Relaxed surfaces of NpUO6 (Fmmm)

Miller indices refer to the conventional cell with roughly a = 8.3 Å, b = 8.4 Å, c = 8.3 Å. A slab's termination, or an adsorbate's site, needn't be the most stable one. Unless it was free, the lattice is the bulk crystal's, which may come from another functional.

A (010) slab (3 Np, 18 O and 3 U atoms, net moment 3 μB), relaxed in r2SCAN:
24
Lattice="5.878 0 0 -0.0521 5.8778 0 0 0 27.5732" pbc="T T F"
O 0 0 7.809
U 0 0 9.588
O 1.555 1.569 9.578
O 4.277 1.587 9.576
Np 2.913 2.939 9.624
O 1.549 4.29 9.576
O 4.271 4.309 9.578
O 0 0 11.464
O 2.913 2.939 11.906
Np 0 0 13.787
O 4.532 1.334 13.787
O 1.428 1.44 13.787
U 2.913 2.939 13.787
O 4.398 4.437 13.787
O 1.294 4.544 13.787
O 2.913 2.939 15.668
O 0 0 16.109
Np 2.913 2.939 17.949
U 0 0 17.985
O 1.555 1.569 17.995
O 4.277 1.587 17.997
O 1.549 4.29 17.997
O 4.271 4.309 17.995
O 0 0 19.764
